Relaxed structures from a DFT study of Si on Hf's site next to interstitial H in HfO2 (Pca21)

They can include metastable forms and reference structures, such as a clean host or a free molecule. Learned potentials proposed many of the starting structures, and made any amorphous part.

A periodic cell (HHf47O96Si, charge -1), relaxed in r2SCAN:
145
Lattice="-5.2462 -10.0603 5.0588 -5.2462 5.0301 -10.1176 5.2462 -5.0301 -10.1176" pbc="T T T"
Hf -0.18 -1.177 -17.699
O -1.415 -4.836 -16.438
O -1.459 0.182 -16.439
O -0.721 -2.171 -15.88
Hf -2.453 -6.203 -15.156
Hf 0.181 -3.847 -15.182
Hf -2.479 -1.18 -15.182
O -3.832 -5.211 -13.899
O -1.213 -4.826 -13.914
O -3.855 -0.197 -13.908
O -1.249 0.201 -13.913
O -4.556 -7.885 -13.368
O -4.534 -2.854 -13.353
O -1.928 -2.167 -13.363
O -1.913 -7.18 -13.301
O 0.694 -2.879 -13.344
Hf -0.149 -6.181 -12.673
Hf -0.178 -1.166 -12.654
Hf -2.804 -8.912 -12.649
Hf -5.417 -6.198 -12.648
Hf -2.788 -3.857 -12.633
Hf 2.461 -3.857 -12.647
Hf -2.79 1.168 -12.645
O -1.602 -10.079 -11.527
O -4.127 -10.215 -11.378
O -4.034 -5.223 -11.379
O 1.245 -5.232 -11.376
O -1.401 -4.851 -11.38
O 3.868 -4.802 -11.379
O -4 -0.21 -11.377
O -1.393 0.196 -11.381
O -3.287 -7.901 -10.811
O -5.951 -7.197 -10.842
O -3.314 -2.873 -10.814
O 1.933 -2.869 -10.814
O -5.94 -2.153 -10.84
O -0.699 -2.173 -10.829
O -3.327 2.17 -10.839
O -0.593 -7.085 -10.697
H 0.003 -9.472 -10.366
Hf -2.457 -11.207 -10.089
Hf -5.107 -8.887 -10.112
Hf -2.476 -6.201 -10.092
Hf 2.859 -6.128 -10.095
Hf 0.179 -3.855 -10.122
Hf -5.089 -3.848 -10.124
Hf -2.444 -1.168 -10.112
Hf -5.059 1.171 -10.115
Si 0.425 -8.182 -10.027
O -3.923 -10.283 -8.858
O -3.843 -5.215 -8.868
O -6.462 -4.846 -8.865
O -1.204 0.179 -8.854
O -1.381 -9.921 -8.772
O 1.405 -5.212 -8.843
O -1.225 -4.804 -8.842
O 4.029 -4.818 -8.849
O -3.828 -0.187 -8.849
O -6.439 0.187 -8.843
O 0.685 -7.837 -8.426
O -1.896 -12.29 -8.303
O -4.54 -7.892 -8.317
O -7.172 -7.203 -8.31
O -1.942 -7.156 -8.257
O 3.31 -7.201 -8.305
O -4.541 -2.864 -8.302
O 0.687 -2.86 -8.296
O -7.128 -2.196 -8.26
O -1.929 -2.155 -8.285
O -4.552 2.163 -8.28
Hf -0.174 -11.172 -7.642
Hf -2.789 -8.918 -7.616
Hf 2.472 -8.94 -7.597
Hf -5.418 -6.208 -7.601
Hf -0.207 -6.144 -7.563
Hf -8.046 -3.856 -7.597
Hf -2.804 -3.845 -7.591
Hf 2.439 -3.835 -7.573
Hf -5.413 -1.18 -7.577
Hf -0.169 -1.161 -7.583
Hf -2.784 1.182 -7.582
O -4.031 -5.225 -6.358
O -4.018 -10.261 -6.324
O 1.208 -10.238 -6.296
O -1.39 -9.831 -6.289
O -9.27 -5.223 -6.316
O 1.186 -5.2 -6.313
O -6.642 -4.83 -6.34
O -1.416 -4.823 -6.316
O -4.03 -0.196 -6.313
O -1.41 0.189 -6.316
O -0.689 -12.199 -5.762
O -3.322 -7.903 -5.752
O 1.887 -7.871 -5.83
O -5.941 -7.199 -5.797
O -0.692 -7.181 -5.782
O -3.324 -2.864 -5.771
O 1.913 -2.86 -5.755
O -0.703 -2.166 -5.759
O -3.332 2.172 -5.774
O -8.543 -2.871 -5.745
O -5.931 -2.138 -5.724
Hf 0.187 -13.886 -5.07
Hf -2.438 -11.22 -5.06
Hf -7.685 -6.199 -5.058
Hf -2.465 -6.217 -5.069
Hf -5.082 -3.869 -5.072
Hf -5.065 -8.874 -5.043
Hf 0.161 -8.884 -5.049
Hf 0.157 -3.847 -5.037
Hf -2.449 -1.184 -5.044
O -3.852 -5.195 -3.871
O -3.831 -10.25 -3.786
O -1.212 -9.865 -3.778
O -9.093 -5.242 -3.791
O -6.462 -4.823 -3.827
O -1.237 -4.844 -3.787
O -3.848 -0.204 -3.79
O -1.218 0.162 -3.786
O -7.147 -7.244 -3.303
O -1.911 -7.205 -3.256
O -1.934 -12.217 -3.231
O -4.546 -7.894 -3.216
O -4.547 -2.876 -3.197
O 0.693 -2.88 -3.223
O -1.927 -2.184 -3.209
Hf -2.802 -8.872 -2.507
Hf -5.419 -6.173 -2.471
Hf -0.171 -6.195 -2.521
Hf -2.813 -3.937 -2.534
Hf -0.169 -1.182 -2.52
O -3.776 -5.48 -1.435
O -4.033 -10.27 -1.258
O -1.397 -9.868 -1.267
O -1.336 -4.767 -1.246
O -5.918 -7.21 -0.682
O -0.704 -2.139 -0.679
O -3.271 -7.983 -0.62
O -3.356 -2.85 -0.64
Hf -2.457 -11.218 -0.004
Hf -5.07 -8.886 0.028
Hf -2.472 -6.182 -0.002
O -3.843 -10.283 1.278
O -3.763 -5.3 1.353
O -4.554 -7.913 1.855
